Relaxed structures: Pnma Sb2S3(100) on Ia-3 La2O3(110)

4 cells of Sb2S3(100) on 2 of La2O3(110), with [001] along [001]; the film is strained by +4.4% and +1.0% in the plane and −1.9% along its normal. The learned potential PET-MAD placed the film on the substrate, for up to three pairs of terminations. DFT then relaxed up to 6 Å on each side of the interface, with the rest of the substrate held and the rest of the film rigid, and the same atoms of each slab alone.

The strained slab of Pnma Sb2S3(100) alone (96 S and 64 Sb atoms), relaxed in r2SCAN+rVV10:
160
Lattice="6.5441 9.2548 0 -13.0883 9.2548 0 0 0 34.56" pbc="T T F"
S -2.963 9.569 6.55
S -9.392 14.243 6.523
S -0.012 7.294 6.606
S -6.37 11.899 6.752
Sb -2.43 7.202 7.174
Sb -8.826 11.883 7.22
Sb 0.64 4.932 7.31
Sb -5.852 9.394 7.383
S 0.242 10.851 7.398
S -2.978 12.959 7.408
S 3.213 8.375 7.522
S -5.972 15.25 7.498
S -1.632 4.349 8.329
S 1.301 2.016 8.431
S -5.282 6.675 8.443
S -8.227 9.039 8.367
Sb -2.079 10.898 8.483
Sb 3.925 6.238 8.636
Sb -5.064 13.366 8.743
Sb 1.17 8.963 8.784
Sb -4.901 17.116 8.908
Sb -1.071 1.368 9.188
Sb -4.865 3.572 9.166
Sb -7.812 6.093 9.24
S 1.573 5.598 9.47
S -2.021 7.71 9.545
S -5.011 10.017 9.584
S -8.555 12.428 9.598
S 2.425 10.73 10.231
S -6.967 17.651 10.196
S -0.515 13.149 10.307
S -3.895 15.321 10.292
Sb -4.389 7.607 10.538
Sb -10.843 11.868 10.647
Sb -1.38 4.952 10.718
Sb -7.822 9.683 10.729
S -3.817 4.786 11.195
S -10.309 9.451 11.191
S -0.793 2.5 11.339
S -7.281 7.257 11.345
S 4.285 6.145 12.289
S 1.013 8.459 12.289
S -2.259 10.773 12.289
S -5.531 13.086 12.289
Sb 3.619 8.73 12.921
Sb 0.347 11.044 12.921
Sb -2.925 13.358 12.921
Sb -6.197 15.671 12.921
S 1.052 5.021 13.219
S -2.22 7.335 13.219
S -5.492 9.648 13.219
S -8.764 11.962 13.219
S 6.292 8.973 13.978
S 3.02 11.287 13.978
S -0.252 13.601 13.978
S -3.524 15.915 13.978
Sb 3.397 4.86 14.264
Sb 0.125 7.174 14.264
Sb -3.147 9.487 14.264
Sb -6.419 11.801 14.264
Sb -0.552 2.8 14.883
Sb -3.824 5.114 14.883
Sb -7.096 7.427 14.883
Sb -10.368 9.741 14.883
S 3.085 7.928 15.181
S -0.187 10.242 15.181
S -3.459 12.555 15.181
S -6.731 14.869 15.181
S 1.784 2.634 15.939
S -1.488 4.948 15.939
S -4.76 7.261 15.939
S -8.032 9.575 15.939
Sb 5.769 8.164 16.238
Sb 2.497 10.478 16.238
Sb -0.775 12.792 16.238
Sb -4.047 15.105 16.238
S -1.444 1.505 16.852
S -4.716 3.818 16.852
S -7.988 6.132 16.852
S -11.26 8.446 16.852
S 3.476 4.997 17.897
S 0.204 7.311 17.897
S -3.068 9.625 17.897
S -6.34 11.938 17.897
Sb 0.866 4.726 18.527
Sb -2.405 7.039 18.527
Sb -5.678 9.353 18.527
Sb -8.95 11.667 18.527
S 3.434 8.432 18.832
S 0.162 10.746 18.832
S -3.111 13.06 18.832
S -6.382 15.373 18.832
S 1.465 2.161 19.58
S -1.807 4.474 19.58
S -5.079 6.788 19.58
S -8.351 9.102 19.58
Sb 4.361 6.28 19.875
Sb 1.089 8.594 19.875
Sb -2.183 10.908 19.875
Sb -5.455 13.221 19.875
Sb -1.507 1.399 20.497
Sb -4.78 3.713 20.497
Sb -8.052 6.026 20.497
Sb -11.324 8.34 20.497
S 1.398 5.519 20.79
S -1.874 7.833 20.79
S -5.146 10.146 20.79
S -8.418 12.46 20.79
S 5.971 8.502 21.547
S 2.699 10.816 21.547
S -0.573 13.13 21.547
S -3.845 15.443 21.547
Sb 1.994 2.959 21.84
Sb -1.278 5.273 21.84
Sb -4.55 7.587 21.84
Sb -7.822 9.901 21.84
S -0.612 2.692 22.469
S -3.885 5.005 22.469
S -7.157 7.319 22.469
S -10.429 9.633 22.469
S 4.244 6.093 23.508
S 0.972 8.407 23.508
S -2.3 10.721 23.508
S -5.572 13.034 23.508
Sb 3.578 8.697 24.136
Sb 0.306 11.01 24.136
Sb -2.966 13.324 24.136
Sb -6.238 15.638 24.136
S 1.032 5.009 24.521
S -2.24 7.322 24.521
S -5.512 9.636 24.521
S -8.784 11.95 24.521
S 6.253 8.924 25.137
S 2.981 11.238 25.137
S -0.291 13.551 25.137
S -3.563 15.865 25.137
Sb 3.408 4.895 25.529
Sb 0.136 7.209 25.529
Sb -3.136 9.523 25.529
Sb -6.409 11.836 25.529
Sb -0.461 2.908 26.154
Sb -3.733 5.222 26.154
Sb -7.006 7.535 26.154
Sb -10.278 9.849 26.154
S 3.046 7.872 26.379
S -0.227 10.186 26.379
S -3.499 12.5 26.379
S -6.771 14.813 26.379
S 1.795 2.623 27.295
S -1.477 4.936 27.295
S -4.749 7.25 27.295
S -8.021 9.564 27.295
Sb 5.772 8.248 27.417
Sb 2.5 10.562 27.417
Sb -0.772 12.875 27.417
Sb -4.044 15.189 27.417
S -1.465 1.477 28.051
S -4.737 3.79 28.051
S -8.009 6.104 28.051
S -11.281 8.418 28.051
